Relaxed structures: Cmcm YGe(010) on Im-3m W(110)

4 cells of YGe(010) on 10 of W(110), with [100] along [1-10]; the film is strained by +4.5% and +0.2% in the plane and −0.6% along its normal. The learned potential PET-MAD placed the film on the substrate, for up to three pairs of terminations. DFT then relaxed up to 6 Å on each side of the interface, with the rest of the substrate held and the rest of the film rigid, and the same atoms of each slab alone.

The interface (24 Ge, 60 W and 24 Y atoms), relaxed in r2SCAN+rVV10:
108
Lattice="-3.6475 2.5792 0 -9.1188 -12.8959 0 0 0 40.32" pbc="T T F"
W -10.942 -11.604 6.545
W -8.206 -11.604 6.545
W -9.118 -9.024 6.545
W -6.382 -9.024 6.545
W -7.294 -6.445 6.545
W -4.559 -6.445 6.545
W -5.47 -3.866 6.545
W -2.735 -3.866 6.545
W -3.647 -1.287 6.545
W -0.911 -1.287 6.545
W -9.118 -12.895 8.696
W -10.03 -10.315 8.696
W -7.294 -10.315 8.696
W -8.206 -7.736 8.696
W -5.47 -7.736 8.696
W -6.382 -5.157 8.696
W -3.646 -5.157 8.696
W -4.558 -2.578 8.696
W -1.822 -2.578 8.696
W -2.734 0.001 8.696
W -8.207 -11.606 10.924
W -9.119 -9.027 10.924
W -6.383 -9.027 10.924
W -7.295 -6.448 10.924
W -4.559 -6.448 10.924
W -5.471 -3.869 10.924
W -2.736 -3.869 10.924
W -3.647 -1.29 10.924
W -0.912 -1.29 10.924
W -1.824 1.29 10.924
W -10.041 -10.312 13.157
W -10.932 -7.741 13.158
W -8.186 -7.749 13.165
W -9.096 -5.174 13.168
W -6.365 -5.173 13.164
W -7.288 -2.587 13.158
W -4.566 -2.571 13.157
W -1.842 -2.563 13.164
W -2.758 0.017 13.168
W -0.02 0.013 13.164
W -10.985 -11.575 15.404
W -8.237 -11.598 15.373
W -9.088 -9.033 15.374
W -9.988 -6.477 15.405
W -7.241 -6.484 15.428
W -8.163 -3.897 15.405
W -5.454 -3.894 15.374
W -2.752 -3.841 15.373
W -3.69 -1.258 15.404
W -0.965 -1.25 15.426
W -9.197 -12.812 17.628
W -10.064 -10.299 17.558
W -10.908 -7.752 17.559
W -8.127 -7.817 17.629
W -6.278 -5.203 17.63
W -7.267 -2.602 17.558
W -4.585 -2.549 17.559
W -1.926 -2.528 17.627
W -9.021 -5.224 17.701
W -2.831 0.071 17.7
Ge -11.444 -10.886 19.747
Ge -9.531 -7.153 19.746
Ge -7.37 -4.098 19.746
Ge -4.488 -1.05 19.746
Y -8.665 -10.307 20.294
Y -6.684 -6.875 20.343
Y -4.106 -3.863 20.294
Y -1.526 -0.85 20.342
Y -11.576 -10.662 22.725
Y -9.397 -7.372 22.725
Y -7.114 -4.145 22.725
Y -4.739 -0.994 22.725
Ge -8.662 -10.306 23.286
Ge -6.427 -7.051 23.308
Ge -4.102 -3.859 23.286
Ge -1.778 -0.667 23.308
Ge -9.801 -11.918 25.089
Ge -7.521 -8.694 25.089
Ge -5.242 -5.47 25.089
Ge -2.962 -2.246 25.089
Y -10.486 -9.018 25.648
Y -8.207 -5.794 25.648
Y -5.927 -2.57 25.648
Y -3.647 0.654 25.648
Y -9.805 -11.918 28.035
Y -7.526 -8.694 28.035
Y -5.246 -5.47 28.035
Y -2.966 -2.246 28.035
Ge -10.487 -9.014 28.595
Ge -8.208 -5.79 28.595
Ge -5.928 -2.566 28.595
Ge -3.648 0.658 28.595
Ge -11.624 -10.63 30.364
Ge -9.345 -7.406 30.364
Ge -7.065 -4.182 30.364
Ge -4.785 -0.958 30.364
Y -8.662 -10.311 30.956
Y -6.383 -7.087 30.956
Y -4.103 -3.863 30.956
Y -1.823 -0.639 30.956
Y -11.631 -10.638 33.517
Y -9.351 -7.414 33.517
Y -7.072 -4.19 33.517
Y -4.792 -0.966 33.517
Ge -8.668 -10.315 33.775
Ge -6.389 -7.091 33.775
Ge -4.109 -3.867 33.775
Ge -1.829 -0.643 33.775

The strained slab of Cmcm YGe(010) alone (24 Ge and 24 Y atoms), relaxed in r2SCAN+rVV10:
48
Lattice="-3.6475 2.5792 0 -9.1188 -12.8959 0 0 0 26.88" pbc="T T F"
Ge -11.622 -10.62 6.506
Ge -9.34 -7.396 6.506
Ge -7.061 -4.174 6.505
Ge -4.782 -0.948 6.506
Y -8.657 -10.299 6.764
Y -6.377 -7.075 6.764
Y -4.098 -3.851 6.764
Y -1.818 -0.627 6.766
Y -11.619 -10.62 9.326
Y -9.338 -7.397 9.326
Y -7.059 -4.173 9.325
Y -4.78 -0.948 9.326
Ge -8.653 -10.294 9.92
Ge -6.373 -7.071 9.919
Ge -4.094 -3.847 9.92
Ge -1.814 -0.622 9.919
Ge -9.795 -11.904 11.688
Ge -7.516 -8.68 11.688
Ge -5.236 -5.456 11.688
Ge -2.956 -2.232 11.688
Y -10.481 -9.003 12.248
Y -8.201 -5.779 12.248
Y -5.921 -2.555 12.248
Y -3.642 0.669 12.248
Y -9.8 -11.903 14.634
Y -7.52 -8.679 14.634
Y -5.24 -5.455 14.634
Y -2.96 -2.231 14.634
Ge -10.482 -8.999 15.194
Ge -8.202 -5.775 15.194
Ge -5.922 -2.551 15.194
Ge -3.643 0.673 15.194
Ge -11.619 -10.615 16.963
Ge -9.339 -7.391 16.963
Ge -7.059 -4.167 16.963
Ge -4.779 -0.943 16.963
Y -8.657 -10.296 17.555
Y -6.377 -7.072 17.555
Y -4.097 -3.848 17.555
Y -1.818 -0.624 17.555
Y -11.625 -10.623 20.116
Y -9.346 -7.399 20.116
Y -7.066 -4.175 20.116
Y -4.786 -0.951 20.116
Ge -8.663 -10.3 20.375
Ge -6.383 -7.076 20.375
Ge -4.103 -3.852 20.375
Ge -1.824 -0.628 20.375

The interface (24 Ge, 60 W and 24 Y atoms), relaxed in r2SCAN+rVV10:
108
Lattice="-3.6475 2.5792 0 -9.1188 -12.8959 0 0 0 40.32" pbc="T T F"
W -10.942 -11.604 6.618
W -8.206 -11.604 6.618
W -9.118 -9.024 6.618
W -6.382 -9.024 6.618
W -7.294 -6.445 6.618
W -4.559 -6.445 6.618
W -5.47 -3.866 6.618
W -2.735 -3.866 6.618
W -3.647 -1.287 6.618
W -0.911 -1.287 6.618
W -9.118 -12.895 8.769
W -10.03 -10.315 8.769
W -7.294 -10.315 8.769
W -8.206 -7.736 8.769
W -5.47 -7.736 8.769
W -6.382 -5.157 8.769
W -3.646 -5.157 8.769
W -4.558 -2.578 8.769
W -1.822 -2.578 8.769
W -2.734 0.001 8.769
W -8.207 -11.606 10.997
W -9.119 -9.027 10.997
W -6.383 -9.027 10.997
W -7.295 -6.448 10.997
W -4.559 -6.448 10.997
W -5.471 -3.869 10.997
W -2.736 -3.869 10.997
W -3.647 -1.29 10.997
W -0.912 -1.29 10.997
W -1.824 1.29 10.997
W -12.765 -10.315 13.23
W -10.027 -10.312 13.218
W -7.287 -10.305 13.239
W -3.656 -5.17 13.239
W -4.563 -2.585 13.218
W -5.472 -0.002 13.23
W -2.736 -0.001 13.2
W -8.201 -7.73 13.254
W -5.471 -7.738 13.265
W -6.389 -5.167 13.254
W -11.875 -9.058 15.437
W -6.361 -1.26 15.438
W -3.646 -1.289 15.437
W -1.824 1.287 15.437
W -9.109 -9.014 15.466
W -6.387 -9.033 15.504
W -4.556 -6.443 15.504
W -5.48 -3.883 15.467
W -4.559 1.289 15.465
W -7.295 -6.449 15.554
W -10.097 -10.413 17.548
W -4.492 -2.485 17.549
W -2.734 -0.001 17.524
W -11.017 -7.845 17.623
W -7.22 -2.474 17.623
W -5.472 -7.739 17.748
W -8.255 -7.805 17.768
W -6.337 -5.092 17.768
W -5.463 0.009 17.895
W -3.654 2.567 17.896
Ge -6.53 -9.231 19.7
Ge -4.418 -6.243 19.699
Y -9.543 -9.639 20.213
Y -5.039 -3.269 20.213
Y -2.729 -0.009 20.293
Y -7.296 -6.449 20.38
Ge -12.544 -10.018 20.821
Ge -5.682 -0.314 20.821
Ge -11.387 -8.396 22.533
Ge -6.826 -1.946 22.533
Ge -4.55 1.279 22.576
Ge -9.104 -5.172 22.679
Y -10.684 -11.268 23.166
Y -8.415 -8.07 23.169
Y -6.142 -4.856 23.169
Y -3.885 -1.651 23.166
Y -11.387 -8.395 25.538
Y -9.107 -5.171 25.538
Y -6.827 -1.947 25.538
Y -4.548 1.277 25.538
Ge -10.701 -11.295 26.099
Ge -8.421 -8.071 26.099
Ge -6.142 -4.847 26.099
Ge -3.862 -1.623 26.099
Ge -9.559 -9.685 27.903
Ge -7.279 -6.461 27.903
Ge -5 -3.237 27.903
Ge -2.72 -0.013 27.903
Y -12.524 -10.009 28.462
Y -10.244 -6.785 28.462
Y -7.965 -3.561 28.462
Y -5.685 -0.337 28.462
Y -9.566 -9.687 30.841
Y -7.286 -6.463 30.841
Y -5.007 -3.239 30.841
Y -2.727 -0.015 30.841
Ge -12.53 -10.004 31.418
Ge -10.25 -6.78 31.418
Ge -7.97 -3.556 31.418
Ge -5.691 -0.332 31.418
Ge -11.392 -8.399 33.267
Ge -9.113 -5.175 33.267
Ge -6.833 -1.951 33.267
Ge -4.553 1.273 33.267
Y -10.709 -11.299 33.645
Y -8.429 -8.075 33.645
Y -6.149 -4.851 33.645
Y -3.87 -1.627 33.645

The strained slab of Cmcm YGe(010) alone (24 Ge and 24 Y atoms), relaxed in r2SCAN+rVV10:
48
Lattice="-3.6475 2.5792 0 -9.1188 -12.8959 0 0 0 26.88" pbc="T T F"
Y -9.557 -9.691 6.79
Y -7.278 -6.468 6.79
Y -4.998 -3.244 6.79
Y -2.718 -0.02 6.791
Ge -12.521 -10.014 7.151
Ge -10.242 -6.79 7.151
Ge -7.962 -3.566 7.151
Ge -5.682 -0.342 7.151
Ge -11.381 -8.403 9.035
Ge -9.101 -5.179 9.035
Ge -6.821 -1.955 9.035
Ge -4.542 1.269 9.035
Y -10.696 -11.304 9.597
Y -8.417 -8.08 9.597
Y -6.137 -4.857 9.597
Y -3.857 -1.632 9.597
Y -11.379 -8.403 11.979
Y -9.1 -5.179 11.979
Y -6.82 -1.955 11.979
Y -4.54 1.269 11.979
Ge -10.694 -11.303 12.54
Ge -8.414 -8.079 12.54
Ge -6.134 -4.855 12.54
Ge -3.854 -1.631 12.54
Ge -9.551 -9.693 14.344
Ge -7.272 -6.469 14.344
Ge -4.992 -3.246 14.344
Ge -2.712 -0.022 14.344
Y -12.516 -10.017 14.903
Y -10.237 -6.793 14.903
Y -7.957 -3.569 14.903
Y -5.677 -0.345 14.903
Y -9.559 -9.695 17.282
Y -7.279 -6.471 17.282
Y -4.999 -3.247 17.282
Y -2.72 -0.023 17.282
Ge -12.522 -10.012 17.859
Ge -10.243 -6.788 17.859
Ge -7.963 -3.564 17.859
Ge -5.683 -0.34 17.859
Ge -11.385 -8.407 19.708
Ge -9.105 -5.183 19.708
Ge -6.825 -1.959 19.708
Ge -4.546 1.265 19.708
Y -10.701 -11.307 20.086
Y -8.422 -8.083 20.086
Y -6.142 -4.859 20.086
Y -3.862 -1.635 20.086
